Relaxed structures: bilayer CaHI

The layers stand free in vacuum.

One layer alone (2 Ca, 2 H and 2 I atoms), relaxed in r2SCAN+rVV10:
6
Lattice="3.9964 0 0 0 3.9964 0 0 0 29.16" pbc="T T F"
I 0 1.998 16.18
Ca 1.998 0 17.765
H 0 0 18.98
H 1.998 1.998 18.98
Ca 0 1.998 20.196
I 1.998 0 21.784
